Relaxed structures: RaMnN3

One point defect at a time was put into RaMnN3: Mn vacancy; Ra vacancy; Mn interstitial. The perfect cell has 30 atoms. Its lattice was held, and the atoms relaxed.

RaMnN3 (Cmcm), relaxed in PBEsol:
{"group": "Cmcm", "cell": {"a": 4.191, "b": 12.58, "c": 5.704}, "sites": [["Mn", "4c", 0, 0.0803, 0.75], ["N", "4a", 0, 0, 0], ["N", "8g", 0.1507, 0.3348, 0.25], ["Ra", "4c", 0, 0.3685, 0.75]]}

A neutral Mn vacancy in RaMnN3 (Cmcm), 30-atom cell, relaxed in PBEsol:
{"group": "C2", "cell": {"a": 12.153, "b": 12.58, "c": 7.078, "beta": 123.52}, "sites": [["Mn", "2b", 0, 0.5008, 0.5], ["Mn", "4c", 0.1598, 0.3398, 0.3219], ["Mn", "4c", 0.1695, 0.003, 0.8327], ["N", "4c", 0.049, 0.2409, 0.1014], ["N", "4c", 0.0537, 0.0859, 0.5972], ["N", "4c", 0.0751, 0.4192, 0.4042], ["N", "4c", 0.0944, 0.9252, 0.9123], ["N", "4c", 0.1182, 0.5849, 0.7292], ["N", "4c", 0.144, 0.713, 0.2962], ["N", "4c", 0.2157, 0.5909, 0.9334], ["N", "4c", 0.2327, 0.7547, 0.4645], ["N", "4c", 0.237, 0.4242, 0.2323], ["Ra", "2a", 0, 0.554, 0], ["Ra", "2b", 0, 0.7865, 0.5], ["Ra", "4c", 0.1602, 0.041, 0.3202], ["Ra", "4c", 0.1678, 0.2884, 0.8353]]}

A neutral Ra vacancy in RaMnN3 (Cmcm), 30-atom cell, relaxed in PBEsol:
{"group": "C2", "cell": {"a": 12.153, "b": 12.58, "c": 7.078, "beta": 123.52}, "sites": [["Mn", "2a", 0, 0.8387, 0], ["Mn", "2b", 0, 0.4909, 0.5], ["Mn", "4c", 0.1645, 0.9963, 0.8265], ["Mn", "4c", 0.1659, 0.3355, 0.3305], ["N", "4c", 0.0497, 0.2532, 0.0998], ["N", "4c", 0.0512, 0.0855, 0.5997], ["N", "4c", 0.082, 0.9211, 0.9086], ["N", "4c", 0.0851, 0.4107, 0.4234], ["N", "4c", 0.1116, 0.5735, 0.7428], ["N", "4c", 0.1255, 0.7803, 0.2469], ["N", "4c", 0.2092, 0.5742, 0.9396], ["N", "4c", 0.2167, 0.7458, 0.4312], ["N", "4c", 0.2432, 0.9126, 0.7366], ["Ra", "2b", 0, 0.7784, 0.5], ["Ra", "4c", 0.1653, 0.2868, 0.8397], ["Ra", "4c", 0.1736, 0.0463, 0.3447]]}

A neutral Mn interstitial in RaMnN3 (Cmcm), 30-atom cell, spin-polarized, relaxed in PBEsol:
31
Lattice="-4.1912 0 5.7037 2.0956 -6.2898 5.7037 2.0956 6.2898 5.7037" pbc="T T T"
Mn -0.006 -1.066 1.485
N -0.093 -0.001 2.848
Mn -0.116 1.028 4.276
N 1.438 1.966 4.267
N -0.216 -0.007 5.715
Ra 0.139 -4.697 6.948
Ra 1.984 1.572 7.04
N 1.458 -1.993 7.089
Ra -2.156 1.65 7.061
N -0.61 4.07 7.108
N 0.635 4.218 7.103
Mn -0.049 -1 7.165
N -2.764 -2.23 7.33
N -1.439 -2.218 7.342
N 0.022 0.015 8.562
Mn -2.091 -3.434 8.696
N -0.693 -4.176 9.692
N 2.822 2.052 9.719
N 0.576 -4.12 9.832
N 1.542 2.1 9.847
Ra 2.086 -1.697 9.951
Mn 0.077 1.039 9.982
N -1.486 2 9.979
Ra 0.028 4.536 10.041
Ra -2.119 -1.126 10.172
N 0.133 0.016 11.415
N -2.007 6.196 11.411
N -1.475 -2.056 12.783
Mn 0.044 -1.084 12.781
N 0.092 -0.189 14.255
Mn 0.051 0.837 15.623
